Relaxed surfaces of Sb2Ti (I4/mcm)

Miller indices refer to the conventional cell with roughly a = 6.7 Å, c = 5.8 Å. A slab's termination, or an adsorbate's site, needn't be the most stable one. Unless it was free, the lattice is the bulk crystal's, which may come from another functional.

A (110) slab (8 Sb and 4 Ti atoms), relaxed in RPBE with the first 6 atoms held:
12
Lattice="5.6159 0 0 -2.5617 4.9976 0 0 0 22.8238" pbc="T T F"
Sb 4.899 0.438 6.076
Sb 2.244 2.061 6.076
Sb -0.517 3.748 7.568
Ti 0.764 1.249 8.496
Ti 2.291 3.748 8.496
Sb 3.572 1.249 9.432
Sb 0.728 2.987 10.892
Sb -1.763 4.51 10.892
Ti 0.764 1.249 13.215
Sb 3.572 1.249 13.158
Ti 2.291 3.748 13.215
Sb -0.517 3.748 14.359

A (110) slab (8 Sb and 4 Ti atoms), relaxed in RPBE with the first 6 atoms held:
12
Lattice="5.6159 0 0 -2.5617 4.9976 0 0 0 22.8238" pbc="T T F"
Sb -0.517 3.748 5.965
Ti 0.764 1.249 7.109
Ti 2.291 3.748 7.109
Sb 3.572 1.249 7.166
Sb 0.728 2.987 9.432
Sb -1.763 4.51 9.432
Sb 3.572 1.249 11.291
Ti 0.764 1.249 11.78
Ti 2.291 3.748 11.78
Sb -0.517 3.748 12.891
Sb 4.912 0.43 14.251
Sb 2.231 2.068 14.251

A (110) slab with H added as an adsorbate (1 H, 24 Sb and 12 Ti atoms), relaxed in RPBE with the first 18 atoms held:
37
Lattice="-8.1777 4.9976 0 -0.4925 -9.9952 0 0 0 22.8238" pbc="T T F"
Sb -3.771 -4.56 6.076
Sb -6.426 -2.937 6.076
Sb -0.81 -2.937 6.076
Sb -6.333 0.438 6.076
Sb -0.717 0.438 6.076
Sb -3.372 2.061 6.076
Sb -1.01 -6.247 7.568
Sb -3.572 -1.249 7.568
Sb -6.133 3.748 7.568
Ti -3.818 -6.247 8.496
Ti -7.907 -3.748 8.496
Ti -2.291 -3.748 8.496
Ti -6.379 -1.249 8.496
Ti -0.764 -1.249 8.496
Ti -4.852 1.249 8.496
Sb -5.099 -3.748 9.432
Sb -7.66 1.249 9.432
Sb -2.044 1.249 9.432
Sb -5.354 -7.019 10.915
Sb -7.894 -5.457 10.929
Sb -2.263 -5.515 10.877
Sb -7.958 -2.02 10.892
Sb -2.314 -1.968 10.877
Sb -4.821 -0.483 10.897
Sb -5.069 -3.788 12.441
Sb -7.649 1.261 12.726
Ti -2.301 -3.705 13.142
Ti -3.838 -6.271 13.235
Ti -0.76 -1.221 13.245
Ti -4.807 1.257 13.234
Ti -7.844 -3.701 13.282
Ti -6.414 -1.338 13.264
Sb -2.512 -8.73 13.881
Sb -3.622 -1.379 14.334
Sb -6.106 3.71 14.332
Sb -1.013 -6.065 14.358
H -6.661 -2.789 14.412

A (110) slab (24 Sb and 12 Ti atoms), relaxed in RPBE with the first 18 atoms held:
36
Lattice="-8.1777 4.9976 0 -0.4925 -9.9952 0 0 0 22.8238" pbc="T T F"
Sb -3.771 -4.56 6.076
Sb -6.426 -2.937 6.076
Sb -0.81 -2.937 6.076
Sb -6.333 0.438 6.076
Sb -0.717 0.438 6.076
Sb -3.372 2.061 6.076
Sb -1.01 -6.247 7.568
Sb -3.572 -1.249 7.568
Sb -6.133 3.748 7.568
Ti -3.818 -6.247 8.496
Ti -7.907 -3.748 8.496
Ti -2.291 -3.748 8.496
Ti -6.379 -1.249 8.496
Ti -0.764 -1.249 8.496
Ti -4.852 1.249 8.496
Sb -5.099 -3.748 9.432
Sb -7.66 1.249 9.432
Sb -2.044 1.249 9.432
Sb -2.259 -5.5 10.883
Sb -7.953 -2.019 10.882
Sb -2.32 -1.995 10.882
Sb -4.806 -0.476 10.882
Sb -4.87 2.975 10.909
Sb -7.398 4.52 10.909
Sb -5.115 -3.776 12.873
Sb -7.639 1.284 12.922
Ti -3.81 -6.28 13.233
Ti -7.938 -3.754 13.232
Ti -2.289 -3.745 13.186
Ti -6.378 -1.247 13.186
Ti -0.772 -1.216 13.232
Ti -4.819 1.256 13.232
Sb -2.045 1.249 13.787
Sb -6.619 -6.236 14.35
Sb -0.943 -6.138 14.357
Sb -3.641 -1.362 14.355
